Relaxed point defects in Hf2SnN (P63/mmc)

Each is one defect in a periodic cell, named by the atoms that it adds and removes. Nearby atoms may have rearranged, and its site needn't be the most stable one. Unless it was free, the lattice is the bulk crystal's, which may come from another functional.

Cu in place of one Hf atom (CuHf35N18Sn18), relaxed in r2SCAN:
72
Lattice="-9.7565 0 0 4.8783 -8.4494 0 0 0 14.5033" pbc="T T T"
N 1.626 -2.817 -0.001
Hf -1.632 -4.698 1.241
Hf 1.628 -4.698 1.243
Hf -0.003 -1.874 1.243
Hf -3.255 -7.511 1.252
Hf 0 -7.51 1.253
Hf 3.252 -7.51 1.252
Hf -4.88 -4.696 1.252
Hf -6.506 -1.879 1.257
Hf -3.252 -1.878 1.253
Sn -4.881 -6.573 3.632
Sn -1.637 -6.579 3.633
Sn 1.629 -6.579 3.63
Sn -6.501 -3.759 3.631
Sn -3.263 -3.761 3.633
Sn -0.012 -3.762 3.583
Sn -8.132 -0.935 3.631
Sn -4.881 -0.941 3.626
Sn -1.631 -0.933 3.63
Hf -0.005 -7.525 6.008
Hf 3.289 -7.49 6.048
Hf -1.59 -4.673 5.986
Hf 1.567 -4.667 5.97
Hf -6.499 -1.875 6.012
Hf -3.267 -1.874 6.008
Hf -0.006 -1.942 5.97
Hf -3.301 -7.496 6.051
Hf -4.89 -4.744 6.051
N -3.223 -5.616 7.232
N 3.183 -5.607 7.216
N -0.012 -0.072 7.217
N -1.654 -8.439 7.274
N 1.648 -8.437 7.274
N -0.005 -5.636 7.253
N -4.883 -2.846 7.274
N -1.631 -2.82 7.253
N 1.62 -2.82 7.257
Hf -1.635 -6.559 8.482
Hf 1.64 -6.549 8.467
Hf -6.519 -3.793 8.47
Hf -3.246 -3.769 8.482
Hf -0.004 -3.758 8.513
Hf -8.17 -0.933 8.47
Hf -4.881 -0.941 8.505
Hf -1.6 -0.938 8.467
Cu -4.519 -6.366 8.911
Sn 3.327 -7.468 10.82
Sn -3.232 -7.525 10.887
Sn 0.018 -7.506 10.869
Sn -4.88 -4.67 10.887
Sn -1.631 -4.697 10.873
Sn 1.641 -4.712 10.863
Sn -6.513 -1.883 10.868
Sn -3.239 -1.865 10.869
Sn -0.008 -1.856 10.863
Hf -4.88 -6.573 13.244
Hf -1.62 -6.576 13.248
Hf 1.626 -6.579 13.242
Hf 0.001 -3.755 13.23
Hf -3.253 -3.749 13.248
Hf -4.879 -0.939 13.24
Hf -1.632 -0.935 13.242
Hf -6.507 -3.747 13.253
Hf -8.124 -0.945 13.253
N -4.879 -8.447 14.495
N -6.502 -5.635 14.495
N -3.257 -5.636 14.495
N 0.003 -5.636 14.496
N -4.879 -2.816 14.5
N -1.627 -2.812 14.496
N -6.504 -0.001 14.5
N -3.255 -0.002 14.498

Cu in place of one Sn atom (CuHf36N18Sn17), relaxed in r2SCAN:
72
Lattice="-9.7565 0 0 4.8783 -8.4494 0 0 0 14.5033" pbc="T T T"
N -1.622 -8.447 0.027
N 1.63 -8.447 0.027
N -3.24 -5.626 0.004
N 0.004 -5.633 0.003
N 3.248 -5.625 0.004
N -8.124 -2.812 0.003
N -4.874 -2.814 0.027
N -1.625 -2.812 0.003
N 0.004 -0.007 0.004
Hf -3.283 -7.488 1.244
Hf 3.291 -7.488 1.244
Hf -4.875 -4.731 1.244
Hf 0.004 -7.501 1.272
Hf -1.616 -4.688 1.253
Hf 1.624 -4.688 1.253
Hf -6.506 -1.878 1.271
Hf -3.242 -1.879 1.272
Hf 0.004 -1.881 1.253
Cu -4.879 -6.572 3.627
Sn -1.734 -6.574 3.627
Sn 1.742 -6.574 3.627
Sn -6.441 -3.846 3.627
Sn -3.308 -3.847 3.627
Sn 0.003 -3.753 3.627
Sn -4.875 -0.937 3.627
Sn -8.177 -0.838 3.627
Sn -1.57 -0.837 3.627
Hf -3.284 -7.489 6.01
Hf 0.003 -7.502 5.982
Hf 3.289 -7.49 6.01
Hf -4.875 -4.733 6.009
Hf -1.617 -4.69 6.001
Hf 1.623 -4.69 6.001
Hf -6.507 -1.88 5.983
Hf -3.243 -1.88 5.982
Hf 0.003 -1.883 6.001
N -1.623 -8.448 7.227
N 1.629 -8.448 7.227
N -3.241 -5.627 7.25
N -4.875 -2.815 7.227
N 0.003 -5.635 7.251
N 3.247 -5.627 7.25
N -8.125 -2.814 7.251
N -1.626 -2.814 7.251
N 0.003 -0.008 7.25
Hf -4.875 -6.571 8.516
Hf -1.621 -6.573 8.501
Hf 1.627 -6.573 8.502
Hf -6.5 -3.751 8.501
Hf -3.251 -3.751 8.501
Hf 0.003 -3.754 8.503
Hf -8.124 -0.938 8.501
Hf -4.875 -0.937 8.495
Hf -1.626 -0.938 8.502
Sn -3.249 -7.508 10.879
Sn 0.003 -7.509 10.879
Sn 3.257 -7.508 10.879
Sn -4.875 -4.693 10.879
Sn -1.624 -4.693 10.879
Sn 1.631 -4.693 10.879
Sn -6.5 -1.875 10.879
Sn -3.249 -1.876 10.879
Sn 0.003 -1.874 10.879
Hf -4.874 -6.569 13.241
Hf -1.62 -6.572 13.256
Hf 1.628 -6.572 13.256
Hf 0.004 -3.753 13.254
Hf -6.499 -3.75 13.256
Hf -3.25 -3.75 13.256
Hf -8.123 -0.936 13.256
Hf -4.874 -0.936 13.263
Hf -1.625 -0.936 13.256

Cu in place of one N atom (CuHf36N17Sn18), relaxed in r2SCAN:
72
Lattice="-9.7565 0 0 4.8783 -8.4494 0 0 0 14.5033" pbc="T T T"
N -3.223 -5.582 0
N 3.223 -5.582 0
N -1.656 -2.868 0
N 1.656 -2.868 0
N -4.878 -2.816 0.033
N -6.445 0 0
N -3.311 0 0
Cu 0 0 0
Hf -4.878 -4.703 1.25
Hf -6.512 -1.873 1.25
Hf -3.245 -1.873 1.25
Hf 0 -7.487 1.27
Hf -3.109 -7.428 1.312
Hf 3.109 -7.428 1.312
Hf -1.605 -4.706 1.27
Hf 1.605 -4.706 1.27
Hf 0 -2.043 1.312
Sn -4.878 -6.573 3.625
Sn -6.5 -3.753 3.635
Sn -3.256 -3.753 3.635
Sn -8.132 -0.938 3.625
Sn -4.878 -0.944 3.635
Sn -1.625 -0.938 3.625
Sn -1.592 -6.552 3.679
Sn 1.592 -6.552 3.679
Sn 0 -3.795 3.679
Hf -3.254 -7.512 6
Hf 0 -7.519 6.023
Hf 3.254 -7.512 6
Hf -4.878 -4.696 5.997
Hf -1.633 -4.69 6.023
Hf 1.633 -4.69 6.023
Hf -6.506 -1.877 5.997
Hf -3.251 -1.877 5.997
Hf 0 -1.875 6
N 0 -5.633 7.244
N -3.258 -5.643 7.252
N 3.258 -5.643 7.252
N -4.878 -2.816 7.259
N -1.62 -2.806 7.252
N 1.62 -2.806 7.252
N -6.517 0 7.252
N -3.24 0 7.252
N 0 0 7.252
Hf -4.878 -6.574 8.504
Hf -1.627 -6.572 8.506
Hf 1.627 -6.572 8.506
Hf -6.511 -3.759 8.48
Hf -3.245 -3.759 8.48
Hf 0 -3.754 8.506
Hf -8.133 -0.938 8.504
Hf -4.878 -0.931 8.48
Hf -1.624 -0.938 8.504
Sn -4.878 -4.655 10.824
Sn -6.47 -1.897 10.824
Sn -3.286 -1.897 10.824
Sn -3.253 -7.511 10.878
Sn 0 -7.506 10.868
Sn 3.253 -7.511 10.878
Sn -1.622 -4.697 10.868
Sn 1.622 -4.697 10.868
Sn 0 -1.876 10.878
Hf -4.878 -6.407 13.192
Hf -6.484 -3.743 13.233
Hf -3.273 -3.743 13.233
Hf -7.988 -1.021 13.192
Hf -4.878 -0.963 13.233
Hf -1.769 -1.021 13.192
Hf -1.634 -6.576 13.253
Hf 1.634 -6.576 13.253
Hf 0 -3.746 13.253
N 0 -5.633 14.471

Bi in place of one Hf atom (BiHf35N18Sn18), relaxed in r2SCAN:
72
Lattice="-9.7565 0 0 4.8783 -8.4494 0 0 0 14.5033" pbc="T T T"
N -4.875 -8.431 0.006
N -6.487 -5.639 0.006
N -3.263 -5.639 0.006
N 0.003 -5.627 0.026
N -4.875 -2.802 0.015
N -1.619 -2.817 0.026
N 1.626 -2.817 0.026
N -6.49 -0.004 0.015
N -3.26 -0.004 0.015
Hf -1.634 -4.699 1.247
Hf 1.641 -4.699 1.248
Hf 0.003 -1.862 1.248
Hf -3.252 -7.507 1.255
Hf 0.003 -7.51 1.287
Hf 3.259 -7.507 1.255
Hf -4.875 -4.696 1.255
Hf -6.5 -1.875 1.287
Hf -3.25 -1.875 1.287
Sn 0.004 -3.753 3.516
Sn -4.875 -6.57 3.629
Sn -1.64 -6.579 3.634
Sn 1.647 -6.579 3.634
Sn -6.484 -3.764 3.634
Sn -3.265 -3.764 3.634
Sn -8.128 -0.917 3.634
Sn -4.875 -0.937 3.643
Sn -1.622 -0.917 3.634
Hf -1.521 -4.634 5.919
Hf 1.529 -4.634 5.919
Hf 0.004 -1.993 5.919
Hf 0.004 -7.515 6.004
Hf -6.495 -1.872 6.004
Hf -3.254 -1.872 6.004
Hf -3.311 -7.473 6.065
Hf 3.318 -7.473 6.065
Hf -4.875 -4.764 6.065
N -3.01 -5.493 7.05
N 3.018 -5.494 7.051
N 0.003 -0.273 7.051
N -1.621 -8.448 7.248
N 1.628 -8.448 7.248
N -4.875 -2.813 7.248
N 0.004 -5.639 7.267
N -8.12 -2.81 7.268
N -1.63 -2.81 7.267
Hf -1.657 -6.55 8.467
Hf 1.664 -6.55 8.467
Hf -6.501 -3.793 8.467
Hf -3.248 -3.793 8.467
Hf 0.003 -3.753 8.481
Hf -8.161 -0.917 8.467
Hf -4.875 -0.937 8.516
Hf -1.588 -0.918 8.467
Bi -4.874 -6.569 8.699
Sn 0.004 -7.474 10.892
Sn -1.643 -4.704 10.87
Sn 1.649 -4.704 10.87
Sn -6.53 -1.893 10.892
Sn -3.219 -1.893 10.892
Sn 0.003 -1.853 10.87
Sn -3.108 -7.59 10.978
Sn 3.115 -7.59 10.977
Sn -4.875 -4.529 10.978
Hf -4.875 -6.57 13.231
Hf 0.003 -3.753 13.25
Hf -1.608 -6.564 13.288
Hf 1.615 -6.564 13.288
Hf -6.514 -3.744 13.288
Hf -3.236 -3.743 13.288
Hf -8.125 -0.953 13.288
Hf -1.625 -0.953 13.288
Hf -4.875 -0.937 13.252

Bi in place of one Sn atom (BiHf36N18Sn17), relaxed in r2SCAN:
72
Lattice="-9.7565 0 0 4.8783 -8.4494 0 0 0 14.5033" pbc="T T T"
N -1.631 -8.446 0
N 1.631 -8.446 0
N -4.878 -2.823 0
Hf 0 -7.512 1.243
Hf -6.503 -1.877 1.243
Hf -3.253 -1.877 1.243
Hf -3.244 -7.516 1.253
Hf 3.244 -7.516 1.253
Hf -4.878 -4.684 1.253
Hf -1.628 -4.695 1.256
Hf 1.628 -4.695 1.256
Hf 0 -1.875 1.256
Bi -4.878 -6.572 3.626
Sn -1.592 -6.572 3.626
Sn 1.592 -6.572 3.626
Sn 0 -3.755 3.626
Sn -6.521 -3.726 3.626
Sn -3.235 -3.726 3.626
Sn -8.113 -0.968 3.626
Sn -1.643 -0.968 3.626
Sn -4.878 -0.939 3.626
Hf -3.244 -7.516 5.999
Hf 0 -7.512 6.008
Hf 3.244 -7.516 5.999
Hf -4.878 -4.684 5.999
Hf -1.628 -4.695 5.996
Hf 1.628 -4.695 5.996
Hf -6.503 -1.877 6.008
Hf -3.253 -1.877 6.008
Hf 0 -1.875 5.996
N -1.631 -8.446 7.252
N 1.631 -8.446 7.252
N -3.25 -5.632 7.26
N 0 -5.631 7.254
N 3.25 -5.632 7.26
N -4.878 -2.823 7.252
N -1.625 -2.817 7.254
N 1.625 -2.817 7.254
N 0 -0.002 7.26
Hf -4.878 -6.572 8.499
Hf -1.625 -6.572 8.507
Hf 1.625 -6.572 8.507
Hf -6.505 -3.754 8.507
Hf -3.252 -3.754 8.507
Hf 0 -3.755 8.504
Hf -8.13 -0.94 8.507
Hf -4.878 -0.939 8.509
Hf -1.627 -0.94 8.507
Sn -3.254 -7.51 10.877
Sn 0 -7.51 10.877
Sn 3.254 -7.51 10.877
Sn -4.878 -4.696 10.877
Sn -1.626 -4.694 10.877
Sn 1.626 -4.694 10.877
Sn -6.505 -1.878 10.877
Sn -3.251 -1.878 10.877
Sn 0 -1.878 10.877
Hf -1.625 -6.572 13.248
Hf 1.625 -6.572 13.248
Hf -6.505 -3.754 13.248
Hf -3.252 -3.754 13.248
Hf -8.13 -0.94 13.248
Hf -4.878 -0.939 13.246
Hf -1.627 -0.94 13.248
Hf -4.878 -6.572 13.256
Hf 0 -3.755 13.251
N -3.25 -5.632 14.495
N 0 -5.631 14.501
N 3.25 -5.632 14.495
N -1.625 -2.817 14.501
N 1.625 -2.817 14.501
N 0 -0.002 14.495

Bi in place of one N atom (BiHf36N17Sn18), relaxed in r2SCAN:
72
Lattice="-9.7565 0 0 4.8783 -8.4494 0 0 0 14.5033" pbc="T T T"
N -3.226 -5.587 0
N 3.226 -5.587 0
N -1.653 -2.863 0
N 1.653 -2.863 0
N -4.878 -2.816 0.016
N -6.451 0 0
N -3.305 0 0
Bi 0 0 0
Hf 0 -7.481 1.278
Hf -4.878 -4.683 1.251
Hf -1.601 -4.709 1.278
Hf 1.601 -4.709 1.278
Hf -6.495 -1.883 1.251
Hf -3.262 -1.883 1.251
Hf -2.97 -7.347 1.434
Hf 2.97 -7.347 1.434
Hf 0 -2.204 1.434
Sn -4.878 -6.557 3.636
Sn -6.506 -3.756 3.635
Sn -3.251 -3.756 3.635
Sn -8.117 -0.946 3.636
Sn -4.878 -0.937 3.635
Sn -1.639 -0.946 3.636
Sn -1.555 -6.53 3.734
Sn 1.555 -6.53 3.734
Sn 0 -3.838 3.734
Hf -3.257 -7.514 5.998
Hf 0 -7.522 6.045
Hf 3.257 -7.514 5.998
Hf -4.878 -4.697 5.993
Hf -1.636 -4.688 6.045
Hf 1.636 -4.688 6.045
Hf -6.507 -1.876 5.993
Hf -3.249 -1.876 5.993
Hf 0 -1.872 5.998
N 0 -5.633 7.247
N -3.262 -5.651 7.252
N 3.262 -5.651 7.252
N -4.878 -2.816 7.256
N -1.616 -2.799 7.252
N 1.616 -2.799 7.252
N -6.525 0 7.252
N -3.232 0 7.252
N 0 0 7.252
Hf -4.878 -6.578 8.505
Hf -1.629 -6.573 8.51
Hf 1.629 -6.573 8.51
Hf -6.514 -3.761 8.459
Hf -3.242 -3.761 8.459
Hf 0 -3.752 8.51
Hf -8.136 -0.936 8.505
Hf -4.878 -0.928 8.459
Hf -1.621 -0.936 8.505
Sn -4.878 -4.611 10.769
Sn -6.433 -1.919 10.769
Sn -3.324 -1.919 10.769
Sn -3.239 -7.503 10.867
Sn 0 -7.512 10.868
Sn 3.239 -7.503 10.867
Sn -1.628 -4.693 10.868
Sn 1.628 -4.693 10.868
Sn 0 -1.893 10.867
Hf -4.878 -6.245 13.07
Hf -7.848 -1.102 13.07
Hf -1.909 -1.102 13.07
Hf -6.479 -3.741 13.225
Hf -3.277 -3.741 13.225
Hf -4.878 -0.968 13.225
Hf -1.617 -6.566 13.253
Hf 1.617 -6.566 13.253
Hf 0 -3.766 13.253
N 0 -5.633 14.487

Li in place of one Hf atom (Hf35LiN18Sn18), relaxed in r2SCAN:
72
Lattice="-9.7565 0 0 4.8783 -8.4494 0 0 0 14.5033" pbc="T T T"
N -1.621 -8.448 0
N 1.628 -8.448 0
N 0.003 -5.632 -0.001
N -8.126 -2.814 -0.001
N -4.875 -2.813 0
N -1.623 -2.815 -0.001
Hf -3.25 -7.508 1.256
Hf 0.003 -7.506 1.258
Hf 3.257 -7.508 1.256
Hf -4.875 -4.694 1.256
Hf -1.626 -4.694 1.251
Hf 1.632 -4.694 1.251
Hf -6.503 -1.877 1.257
Hf -3.247 -1.877 1.257
Hf 0.003 -1.873 1.251
Sn -4.875 -6.57 3.637
Sn -1.628 -6.574 3.636
Sn 1.635 -6.574 3.636
Sn -6.495 -3.756 3.636
Sn -3.255 -3.756 3.636
Sn 0.003 -3.754 3.604
Sn -8.126 -0.931 3.636
Sn -4.875 -0.937 3.63
Sn -1.624 -0.93 3.636
Hf -3.279 -7.491 6.046
Hf 0.004 -7.518 6.017
Hf 3.287 -7.49 6.046
Hf -4.874 -4.727 6.046
Hf -1.591 -4.674 5.989
Hf 1.598 -4.674 5.989
Hf -6.493 -1.871 6.017
Hf -3.256 -1.87 6.017
Hf 0.003 -1.912 5.989
N -1.642 -8.436 7.279
N 1.649 -8.436 7.28
N -3.226 -5.618 7.28
N 0.004 -5.627 7.257
N 3.233 -5.617 7.281
N -4.875 -2.836 7.279
N -1.619 -2.816 7.257
N 1.626 -2.816 7.257
N 0.004 -0.024 7.281
Li -4.874 -6.568 8.369
Hf -1.628 -6.549 8.485
Hf 1.636 -6.549 8.485
Hf -6.516 -3.768 8.485
Hf -3.234 -3.768 8.485
Hf 0.003 -3.753 8.523
Hf -8.147 -0.942 8.485
Hf -4.874 -0.936 8.514
Hf -1.602 -0.941 8.485
Sn -3.284 -7.488 10.849
Sn 3.288 -7.49 10.849
Sn -4.874 -4.733 10.849
Sn 0.002 -7.502 10.88
Sn -1.638 -4.701 10.874
Sn 1.647 -4.703 10.874
Sn -6.507 -1.879 10.88
Sn -3.243 -1.881 10.879
Sn 0.003 -1.855 10.874
Hf -4.874 -6.57 13.237
Hf 0.003 -3.754 13.238
Hf -1.621 -6.576 13.252
Hf 1.628 -6.576 13.252
Hf -6.497 -3.749 13.252
Hf -3.253 -3.749 13.252
Hf -8.121 -0.936 13.252
Hf -4.875 -0.937 13.254
Hf -1.628 -0.936 13.252
N -4.875 -8.443 14.501
N -6.497 -5.634 14.501
N -3.253 -5.634 14.501

Li in place of one Sn atom (Hf36LiN18Sn17), relaxed in r2SCAN:
72
Lattice="-9.7565 0 0 4.8783 -8.4494 0 0 0 14.5033" pbc="T T T"
N 0 -5.631 0.001
N -4.878 -2.813 0.012
N -1.624 -2.818 0.001
N 1.624 -2.818 0.001
N -6.502 -0.001 0.012
N -3.255 -0.001 0.012
Hf -3.277 -7.496 1.205
Hf 3.277 -7.496 1.205
Hf -4.878 -4.723 1.205
Hf 0 -7.503 1.268
Hf -1.63 -4.696 1.253
Hf 1.63 -4.696 1.253
Hf -6.51 -1.881 1.268
Hf -3.246 -1.881 1.268
Hf 0 -1.874 1.253
Li -4.878 -6.572 3.626
Sn -1.75 -6.585 3.626
Sn 1.75 -6.585 3.626
Sn -6.431 -3.856 3.626
Sn -3.325 -3.856 3.626
Sn 0 -3.755 3.626
Sn -4.878 -0.939 3.626
Sn -8.181 -0.825 3.626
Sn -1.576 -0.825 3.626
Hf -3.277 -7.496 6.047
Hf 0 -7.503 5.983
Hf 3.277 -7.496 6.047
Hf -4.878 -4.723 6.047
Hf -1.63 -4.696 5.999
Hf 1.63 -4.696 5.999
Hf -6.51 -1.881 5.983
Hf -3.246 -1.881 5.983
Hf 0 -1.874 5.999
N -4.878 -2.813 7.24
N -6.502 -0.001 7.24
N -3.255 -0.001 7.24
N -3.239 -5.625 7.275
N 0 -5.631 7.251
N 3.239 -5.625 7.275
N -1.624 -2.818 7.251
N 1.624 -2.818 7.251
N 0 -0.016 7.275
Hf -4.878 -6.572 8.534
Hf -1.619 -6.572 8.51
Hf 1.619 -6.572 8.51
Hf 0 -3.755 8.504
Hf -6.508 -3.749 8.51
Hf -3.248 -3.749 8.51
Hf -8.127 -0.945 8.51
Hf -4.878 -0.939 8.497
Hf -1.63 -0.945 8.51
Sn -3.247 -7.513 10.877
Sn 0 -7.513 10.877
Sn 3.247 -7.513 10.877
Sn -4.878 -4.689 10.877
Sn -1.623 -4.692 10.877
Sn 1.623 -4.692 10.877
Sn -6.502 -1.876 10.877
Sn -3.255 -1.876 10.877
Sn 0 -1.882 10.877
Hf -4.878 -6.572 13.221
Hf -1.619 -6.572 13.244
Hf 1.619 -6.572 13.244
Hf -6.508 -3.749 13.244
Hf -3.248 -3.749 13.244
Hf -8.127 -0.945 13.244
Hf -1.63 -0.945 13.244
Hf 0 -3.755 13.251
Hf -4.878 -0.939 13.258
N -3.239 -5.625 14.48
N 3.239 -5.625 14.48
N 0 -0.016 14.48

Li in place of one N atom (Hf36LiN17Sn18), relaxed in r2SCAN:
72
Lattice="-9.7565 0 0 4.8783 -8.4494 0 0 0 14.5033" pbc="T T T"
N -3.217 -5.571 0
N 3.217 -5.571 0
N -1.662 -2.878 0
N 1.662 -2.878 0
N -4.878 -2.816 0.044
N -6.433 0 0
N -3.323 0 0
Li 0 0 0
Hf -4.878 -4.716 1.247
Hf -6.523 -1.867 1.247
Hf -3.233 -1.867 1.247
Hf 0 -7.489 1.27
Hf -3.136 -7.443 1.293
Hf 3.136 -7.443 1.293
Hf -1.607 -4.705 1.27
Hf 1.607 -4.705 1.27
Hf 0 -2.012 1.293
Sn -4.878 -6.576 3.626
Sn -6.494 -3.749 3.635
Sn -3.263 -3.749 3.635
Sn -4.878 -0.951 3.635
Sn -8.134 -0.937 3.626
Sn -1.623 -0.937 3.626
Sn -1.604 -6.559 3.663
Sn 1.604 -6.559 3.663
Sn 0 -3.781 3.663
Hf -3.254 -7.512 6
Hf 0 -7.518 6.013
Hf 3.254 -7.512 6
Hf -4.878 -4.695 6.003
Hf -1.632 -4.69 6.013
Hf 1.632 -4.69 6.013
Hf -6.505 -1.877 6.003
Hf -3.251 -1.877 6.003
Hf 0 -1.876 6
N 0 -5.633 7.245
N -3.257 -5.641 7.252
N 3.257 -5.641 7.252
N -4.878 -2.816 7.258
N -1.622 -2.809 7.252
N 1.622 -2.809 7.252
N -6.513 0 7.252
N -3.243 0 7.252
N 0 0 7.252
Hf -4.878 -6.574 8.503
Hf -1.627 -6.572 8.5
Hf 1.627 -6.572 8.5
Hf -6.511 -3.759 8.49
Hf -3.246 -3.759 8.49
Hf 0 -3.754 8.5
Hf -8.132 -0.938 8.503
Hf -4.878 -0.932 8.49
Hf -1.624 -0.938 8.503
Sn -4.878 -4.668 10.84
Sn -6.482 -1.891 10.84
Sn -3.274 -1.891 10.84
Sn -3.256 -7.512 10.877
Sn 0 -7.498 10.868
Sn 3.256 -7.512 10.877
Sn -1.616 -4.7 10.868
Sn 1.616 -4.7 10.868
Sn 0 -1.874 10.877
Hf -4.878 -6.438 13.21
Hf -6.486 -3.745 13.233
Hf -3.271 -3.745 13.233
Hf -8.014 -1.006 13.21
Hf -4.878 -0.96 13.233
Hf -1.742 -1.006 13.21
Hf -1.645 -6.583 13.256
Hf 1.645 -6.583 13.256
Hf 0 -3.734 13.256
N 0 -5.633 14.46

Ge in place of one Hf atom (GeHf35N18Sn18), relaxed in r2SCAN:
72
Lattice="-9.7565 0 0 4.8783 -8.4494 0 0 0 14.5033" pbc="T T T"
N -4.879 -8.435 0.002
N -6.492 -5.641 0.002
N -3.261 -5.638 0.006
N 0.009 -5.634 0.009
N -4.878 -2.809 0.012
N -1.622 -2.808 0.009
N 1.622 -2.819 0.019
N -6.497 -0.003 0.012
N -3.254 -0.001 0.008
Hf -1.634 -4.699 1.246
Hf 1.633 -4.702 1.249
Hf -0.003 -1.868 1.249
Hf -3.257 -7.51 1.254
Hf 0.005 -7.51 1.275
Hf 3.256 -7.508 1.258
Hf -4.88 -4.698 1.254
Hf -6.504 -1.878 1.283
Hf -3.25 -1.874 1.275
Sn -0.005 -3.758 3.535
Sn -4.876 -6.571 3.637
Sn -1.651 -6.585 3.639
Sn 1.64 -6.587 3.643
Sn -6.494 -3.768 3.639
Sn -3.276 -3.77 3.639
Sn -8.136 -0.923 3.639
Sn -4.882 -0.941 3.643
Sn -1.632 -0.919 3.643
Hf 1.533 -4.652 5.935
Hf -1.534 -4.641 5.949
Hf -0.01 -1.979 5.935
Hf 0.001 -7.528 6.007
Hf -6.507 -1.879 6.017
Hf -3.267 -1.868 6.007
Hf -3.336 -7.493 6.087
Hf 3.317 -7.473 6.096
Hf -4.905 -4.776 6.087
N -3.04 -5.511 7.059
N 3.013 -5.534 7.137
N -0.034 -0.257 7.137
N 1.637 -8.443 7.271
N -0.019 -5.643 7.264
N -4.886 -2.824 7.26
N -1.644 -2.828 7.264
N 1.626 -2.817 7.291
N -6.515 -0.003 7.26
Hf -1.668 -6.567 8.5
Hf 1.614 -6.551 8.472
Ge -4.516 -6.363 8.524
Hf -6.505 -3.811 8.476
Hf -3.269 -3.795 8.5
Hf -0.008 -3.76 8.499
Hf -1.614 -0.96 8.472
Hf -8.179 -0.912 8.476
Hf -4.886 -0.943 8.519
Sn 3.339 -7.461 10.823
Sn -3.181 -7.564 10.936
Sn 0.031 -7.498 10.89
Sn -1.633 -4.698 10.887
Sn 1.64 -4.709 10.87
Sn -4.889 -4.605 10.936
Sn -6.525 -1.89 10.893
Sn -3.226 -1.857 10.89
Sn -0.006 -1.859 10.87
Hf -4.872 -6.568 13.227
Hf -1.615 -6.571 13.274
Hf 1.633 -6.576 13.257
Hf -0.001 -3.756 13.251
Hf -6.511 -3.744 13.288
Hf -3.246 -3.746 13.274
Hf -8.124 -0.951 13.288
Hf -4.876 -0.938 13.251
Hf -1.627 -0.931 13.257

Ge in place of one Sn atom (GeHf36N18Sn17), relaxed in r2SCAN:
72
Lattice="-9.7565 0 0 4.8783 -8.4494 0 0 0 14.5033" pbc="T T T"
N -1.637 -8.443 0.025
N 1.637 -8.443 0.025
N 4.878 -8.448 0.017
N -3.253 -5.633 0.017
N 0 -5.636 0.01
N 3.253 -5.633 0.017
N -8.128 -2.815 0.01
N -4.878 -2.83 0.025
N -1.628 -2.815 0.01
Hf -3.278 -7.496 1.299
Hf 0 -7.51 1.262
Hf 3.278 -7.496 1.299
Hf -4.878 -4.723 1.299
Hf -1.625 -4.694 1.257
Hf 1.625 -4.694 1.257
Hf -6.504 -1.878 1.262
Hf -3.252 -1.878 1.262
Hf 0 -1.878 1.257
Ge -4.878 -6.572 3.626
Sn -1.645 -6.562 3.626
Sn 1.645 -6.562 3.626
Sn -6.504 -3.776 3.626
Sn -3.253 -3.776 3.626
Sn 0 -3.755 3.626
Sn -8.149 -0.928 3.626
Sn -4.878 -0.939 3.626
Sn -1.608 -0.928 3.626
Hf -3.278 -7.496 5.952
Hf 0 -7.51 5.989
Hf 3.278 -7.496 5.952
Hf -4.878 -4.723 5.952
Hf -1.625 -4.694 5.995
Hf 1.625 -4.694 5.995
Hf -6.504 -1.878 5.989
Hf -3.252 -1.878 5.989
Hf 0 -1.878 5.995
N -1.637 -8.443 7.227
N 1.637 -8.443 7.227
N 4.878 -8.448 7.235
N -3.253 -5.633 7.235
N 0 -5.636 7.242
N 3.253 -5.633 7.235
N -8.128 -2.815 7.242
N -4.878 -2.83 7.227
N -1.628 -2.815 7.242
Hf -4.878 -6.572 8.486
Hf -1.628 -6.576 8.492
Hf 1.628 -6.576 8.492
Hf -6.5 -3.755 8.492
Hf -3.257 -3.755 8.492
Hf 0 -3.755 8.5
Hf -8.127 -0.935 8.492
Hf -4.878 -0.939 8.498
Hf -1.629 -0.935 8.492
Sn -3.254 -7.509 10.877
Sn 0 -7.513 10.877
Sn 3.254 -7.509 10.877
Sn -4.878 -4.696 10.877
Sn -1.629 -4.696 10.877
Sn 1.629 -4.696 10.877
Sn -6.502 -1.876 10.877
Sn -3.255 -1.876 10.877
Sn 0 -1.874 10.877
Hf -4.878 -6.572 13.268
Hf -1.628 -6.576 13.263
Hf 1.628 -6.576 13.263
Hf -6.5 -3.755 13.263
Hf -3.257 -3.755 13.263
Hf 0 -3.755 13.255
Hf -8.127 -0.935 13.263
Hf -4.878 -0.939 13.257
Hf -1.629 -0.935 13.263
